Relaxed structures from a DFT study of SiH2(NEt2)2 adsorbed on fluorinated monoclinic HfO2(-111), with 18.3 F per nm²

They can include metastable forms and reference structures, such as a clean host or a free molecule. Learned potentials proposed many of the starting structures, and made any amorphous part.

A slab (C8F64H22Hf48N2O64Si), relaxed in r2SCAN+rVV10 with the first 64 atoms held:
209
Lattice="14.5298 0 0 -5.9445 12.018 0 0 0 35" pbc="T T F"
F -1.193 2.965 5
F 6.072 2.965 5
F -4.166 8.973 5
F 3.099 8.973 5
F 3.306 3.87 5.549
F 10.571 3.87 5.549
F 0.333 9.879 5.549
F 7.598 9.879 5.549
F 3.606 1.251 5.791
F 10.871 1.251 5.791
F 0.634 7.26 5.791
F 7.899 7.26 5.791
F 1.151 2.076 5.911
F 8.416 2.076 5.911
F -1.821 8.085 5.911
F 5.444 8.085 5.911
F -1.572 5.161 6.112
F 5.693 5.161 6.112
F -4.544 11.17 6.112
F 2.72 11.17 6.112
F 6.297 0.886 6.436
F 13.562 0.886 6.436
F 3.325 6.895 6.436
F 10.59 6.895 6.436
Hf -0.666 3.264 6.786
Hf 6.599 3.264 6.786
O 0.998 4.401 6.83
O 8.263 4.401 6.83
Hf -3.638 9.273 6.786
Hf 3.627 9.273 6.786
O -1.975 10.41 6.83
O 5.29 10.41 6.83
Hf 2.583 2.976 7.045
Hf 9.848 2.976 7.045
Hf -0.39 8.985 7.045
Hf 6.875 8.985 7.045
Hf 4.534 0.224 7.232
Hf 11.798 0.224 7.232
Hf 1.561 6.233 7.232
Hf 8.826 6.233 7.232
F 4.669 2.536 7.5
F 11.934 2.536 7.5
F 1.697 8.545 7.5
F 8.962 8.545 7.5
Hf 0.594 0.057 7.713
Hf 7.859 0.057 7.713
Hf -2.378 6.066 7.713
Hf 4.886 6.066 7.713
F 2.597 0.855 7.872
F 9.862 0.855 7.872
O 3.184 4.897 7.941
O 10.449 4.897 7.941
F -0.375 6.864 7.872
F 6.89 6.864 7.872
O 0.212 10.906 7.941
O 7.477 10.906 7.941
O 0.46 2.122 8.205
O 7.725 2.122 8.205
O -2.512 8.131 8.205
O 4.753 8.131 8.205
O -1.278 4.492 8.454
O 5.987 4.492 8.454
O -4.251 10.501 8.454
O 3.014 10.501 8.454
O 4.767 0.579 9.167
O 12.033 0.582 9.165
O 1.785 6.594 9.178
O 9.052 6.596 9.175
O 2.823 2.85 9.482
O 10.085 2.851 9.477
O -0.138 8.84 9.498
O 7.125 8.844 9.491
O 0.309 0.109 9.817
O 7.573 0.107 9.819
O -2.663 6.118 9.817
O 4.601 6.117 9.817
Hf 2.762 4.944 10.107
Hf 10.027 4.943 10.103
Hf -0.188 10.918 10.088
Hf 7.075 10.922 10.086
Hf 0.921 2.147 10.304
Hf 8.185 2.147 10.304
O 0.864 4.245 10.267
O 8.128 4.246 10.263
Hf -2.055 8.15 10.295
Hf 5.208 8.152 10.291
O -2.096 10.245 10.254
O 5.168 10.246 10.252
Hf -1.123 4.686 10.504
Hf 6.144 4.686 10.503
O -4.053 8.6 10.525
O 3.211 8.6 10.523
Hf -4.091 10.694 10.514
Hf 3.173 10.694 10.516
O -1.079 2.585 10.55
O 6.185 2.586 10.55
Hf 4.285 1.883 10.692
Hf 11.549 1.889 10.69
Hf 1.33 7.891 10.75
Hf 8.593 7.897 10.739
O 2.451 0.716 10.978
O 9.718 0.719 10.975
O -0.522 6.703 11.002
O 6.743 6.708 10.992
O 4.231 3.988 11.346
O 11.495 3.989 11.339
O 8.537 9.991 11.35
O 1.275 9.986 11.357
O 5.269 0.206 11.624
O 12.534 0.214 11.622
O 2.314 6.231 11.669
O 9.566 6.233 11.661
O -1.948 8.322 12.348
O 5.313 8.324 12.345
O 1.127 2.389 12.357
O 8.402 2.397 12.352
O -0.731 4.685 12.612
O 6.533 4.699 12.613
O -3.6 10.747 12.585
O 3.683 10.756 12.584
O 3.895 1.901 12.832
O 11.168 1.911 12.832
O 0.858 7.927 12.888
O 8.125 7.939 12.877
F -5.762 12.006 12.914
F 1.51 12.003 12.912
Hf 2.18 0.77 13.091
Hf 9.45 0.776 13.088
F -2.854 5.944 13.103
Hf -0.846 6.767 13.091
Hf 6.425 6.78 13.079
F 4.419 5.936 13.152
F -0.606 10.274 13.302
F 6.656 10.284 13.3
F 9.696 4.351 13.444
F 2.434 4.35 13.457
Hf 5.504 0.562 13.554
Hf 12.765 0.575 13.553
Hf 4.568 3.786 13.614
Hf 11.817 3.801 13.636
Hf 2.466 6.632 13.67
Hf 9.729 6.635 13.653
Hf 1.485 9.859 13.77
Hf 8.751 9.869 13.762
O -1.152 2.393 13.931
O 6.12 2.383 13.867
O -4.199 8.49 13.923
O 3.07 8.489 13.914
Hf -2.53 9.59 14.039
Hf 4.737 9.594 14.041
Hf 0.479 3.582 14.071
Hf 7.745 3.579 14.079
F 0.671 5.9 14.369
F 7.936 5.913 14.362
F -2.209 11.963 14.378
F 5.058 11.986 14.395
F 1.395 1.685 14.699
F 8.644 1.681 14.69
F -1.595 7.722 14.696
F 5.681 7.725 14.694
F 5.902 4.625 14.93
F -1.402 4.7 14.91
F -4.331 10.796 14.87
F 2.944 10.782 14.87
F 0.507 11.527 14.983
F 7.757 11.546 14.988
F 3.783 3.044 15.177
F 11.047 3.037 15.193
F 10.499 5.949 15.275
F 3.197 5.976 15.316
F 0.804 8.938 15.272
F 8.064 8.95 15.263
F -2.023 9.895 15.83
F 5.251 9.899 15.83
F 0.914 3.823 15.882
F 8.291 3.855 15.855
H 6.552 1.962 16.469
H 4.315 0.851 16.743
H 8.079 0.352 17.007
H 8.379 6.247 17.076
H 5.34 3.015 17.187
H 6.702 5.754 17.181
H 9.182 1.689 17.349
C 5.945 2.126 17.38
H 10.253 4.898 17.481
H 6.91 8.22 17.48
C 5.022 0.927 17.574
H -0.376 12.003 17.63
C 8.639 0.855 17.798
C 7.531 6.16 17.77
H 9.36 0.137 18.193
C 7.142 7.535 18.299
H 4.438 1.044 18.489
N 6.801 2.405 18.511
H 10.053 3.495 18.526
C 10.26 4.567 18.52
N 7.864 5.215 18.829
C 7.716 1.341 18.911
H 11.265 4.724 18.921
H 6.264 7.454 18.942
H 7.949 7.976 18.887
H 5.437 4.474 19.039
H 7.156 0.485 19.31
Si 6.804 3.948 19.283
C 9.222 5.316 19.35
H 9.498 6.375 19.419
H 8.318 1.72 19.741
H 9.228 4.932 20.375
H 7.146 3.663 20.699

A slab (F64Hf48O64), relaxed in r2SCAN+rVV10 with the first 64 atoms held:
176
Lattice="14.5298 0 0 -5.9445 12.018 0 0 0 28" pbc="T T F"
F -1.193 2.965 5
F 6.072 2.965 5
F -4.166 8.973 5
F 3.099 8.973 5
F 3.306 3.87 5.549
F 10.571 3.87 5.549
F 0.333 9.879 5.549
F 7.598 9.879 5.549
F 3.606 1.251 5.791
F 10.871 1.251 5.791
F 0.634 7.26 5.791
F 7.899 7.26 5.791
F 1.151 2.076 5.911
F 8.416 2.076 5.911
F -1.821 8.085 5.911
F 5.444 8.085 5.911
F -1.572 5.161 6.112
F 5.693 5.161 6.112
F -4.544 11.17 6.112
F 2.72 11.17 6.112
F 6.297 0.886 6.436
F 13.562 0.886 6.436
F 3.325 6.895 6.436
F 10.59 6.895 6.436
Hf -0.666 3.264 6.786
Hf 6.599 3.264 6.786
O 0.998 4.401 6.83
O 8.263 4.401 6.83
Hf -3.638 9.273 6.786
Hf 3.627 9.273 6.786
O -1.975 10.41 6.83
O 5.29 10.41 6.83
Hf 2.583 2.976 7.045
Hf 9.848 2.976 7.045
Hf -0.39 8.985 7.045
Hf 6.875 8.985 7.045
Hf 4.534 0.224 7.232
Hf 11.798 0.224 7.232
Hf 1.561 6.233 7.232
Hf 8.826 6.233 7.232
F 4.669 2.536 7.5
F 11.934 2.536 7.5
F 1.697 8.545 7.5
F 8.962 8.545 7.5
Hf 0.594 0.057 7.713
Hf 7.859 0.057 7.713
Hf -2.378 6.066 7.713
Hf 4.886 6.066 7.713
F 2.597 0.855 7.872
F 9.862 0.855 7.872
O 3.184 4.897 7.941
O 10.449 4.897 7.941
F -0.375 6.864 7.872
F 6.89 6.864 7.872
O 0.212 10.906 7.941
O 7.477 10.906 7.941
O 0.46 2.122 8.205
O 7.725 2.122 8.205
O -2.512 8.131 8.205
O 4.753 8.131 8.205
O -1.278 4.492 8.454
O 5.987 4.492 8.454
O -4.251 10.501 8.454
O 3.014 10.501 8.454
O 4.768 0.581 9.165
O 12.032 0.581 9.165
O 1.785 6.596 9.176
O 9.05 6.596 9.176
O 2.821 2.851 9.478
O 10.086 2.851 9.477
O -0.139 8.841 9.496
O 7.125 8.842 9.495
O 0.31 0.108 9.818
O 7.575 0.108 9.818
O -2.664 6.118 9.816
O 4.601 6.118 9.816
Hf 2.762 4.943 10.104
Hf 10.027 4.943 10.103
Hf -0.189 10.92 10.086
Hf 7.076 10.921 10.086
Hf 0.921 2.147 10.303
Hf 8.186 2.147 10.304
O 0.864 4.245 10.265
O 8.129 4.245 10.265
Hf -2.056 8.15 10.294
Hf 5.209 8.151 10.294
O -2.096 10.245 10.252
O 5.169 10.246 10.253
Hf -1.123 4.686 10.504
Hf 6.142 4.686 10.503
O -4.053 8.6 10.527
O 3.212 8.6 10.525
Hf -4.091 10.695 10.515
Hf 3.174 10.695 10.515
O -1.079 2.586 10.55
O 6.185 2.586 10.551
Hf 4.284 1.888 10.69
Hf 11.549 1.888 10.69
Hf 1.327 7.895 10.746
Hf 8.592 7.895 10.745
O 2.453 0.72 10.978
O 9.718 0.72 10.977
O -0.523 6.704 11
O 6.742 6.705 10.999
O 4.23 3.989 11.34
O 11.495 3.989 11.34
O 1.274 9.989 11.354
O 8.539 9.99 11.353
O 5.272 0.213 11.62
O 12.537 0.214 11.621
O 2.304 6.232 11.664
O 9.567 6.232 11.664
O -1.946 8.323 12.347
O 5.317 8.323 12.347
O 1.126 2.387 12.357
O 8.391 2.387 12.357
O -0.728 4.686 12.61
O 6.537 4.687 12.611
O -3.582 10.755 12.583
O 3.681 10.755 12.583
O 3.902 1.909 12.832
O 11.167 1.909 12.832
O 0.858 7.933 12.885
O 8.122 7.934 12.885
F -5.757 12.003 12.917
F 1.508 12.003 12.914
Hf 2.185 0.773 13.093
Hf 9.45 0.774 13.093
F -2.851 5.944 13.103
F 4.414 5.943 13.11
Hf -0.843 6.769 13.09
Hf 6.422 6.77 13.089
F -0.608 10.285 13.3
F 6.657 10.284 13.299
F 2.432 4.345 13.447
F 9.696 4.344 13.444
Hf 5.503 0.573 13.55
Hf 12.768 0.574 13.55
Hf 4.556 3.799 13.633
Hf 11.819 3.801 13.635
Hf 2.469 6.635 13.657
Hf 9.735 6.635 13.655
Hf 1.481 9.865 13.77
Hf 8.744 9.865 13.773
O -1.152 2.393 13.93
O 6.114 2.391 13.928
O -4.201 8.492 13.923
O 3.065 8.492 13.923
Hf -2.529 9.592 14.034
Hf 4.736 9.592 14.035
Hf 0.479 3.582 14.069
Hf 7.744 3.582 14.071
F 0.679 5.904 14.366
F 7.944 5.905 14.365
F -2.202 11.984 14.393
F 5.062 11.983 14.391
F 1.394 1.688 14.698
F 8.657 1.686 14.699
F -1.596 7.721 14.694
F 5.671 7.722 14.694
F -1.396 4.7 14.907
F 5.874 4.693 14.909
F -4.329 10.799 14.864
F 2.937 10.797 14.865
F 0.494 11.546 14.988
F 7.756 11.544 14.989
F 3.784 3.043 15.192
F 11.047 3.041 15.191
F 3.224 5.944 15.28
F 10.495 5.938 15.274
F 0.791 8.95 15.27
F 8.058 8.949 15.273
F -2.022 9.898 15.824
F 5.246 9.899 15.823
F 0.92 3.829 15.878
F 8.193 3.831 15.877

The free adsorbate (C8H22N2Si), relaxed in r2SCAN+rVV10:
33
C8H22N2Si
Si 0.805 -0.261 -1.053
H 2.279 -0.045 -1.076
H 0.326 -0.744 -2.38
C -0.602 -0.981 2.277
C 0.607 -1.384 1.44
N 0.311 -1.501 0.017
C -0.3 -2.752 -0.403
C 0.689 -3.905 -0.542
H -0.96 0.004 1.973
H -1.421 -1.692 2.157
H -0.346 -0.944 3.339
H 1.397 -0.637 1.572
H 1.021 -2.329 1.812
H -1.089 -3.028 0.308
H -0.797 -2.589 -1.363
H 1.22 -4.091 0.393
H 1.43 -3.678 -1.31
H 0.175 -4.827 -0.822
C 0.884 3.043 1.002
C 1 2.459 -0.402
N 0.184 1.273 -0.609
C -1.261 1.464 -0.581
C -1.802 2.282 -1.748
H 1.148 2.293 1.751
H -0.127 3.393 1.216
H 1.556 3.895 1.116
H 0.754 3.235 -1.139
H 2.04 2.182 -0.591
H -1.726 0.472 -0.584
H -1.566 1.928 0.366
H -1.414 3.301 -1.74
H -1.525 1.822 -2.698
H -2.891 2.344 -1.699
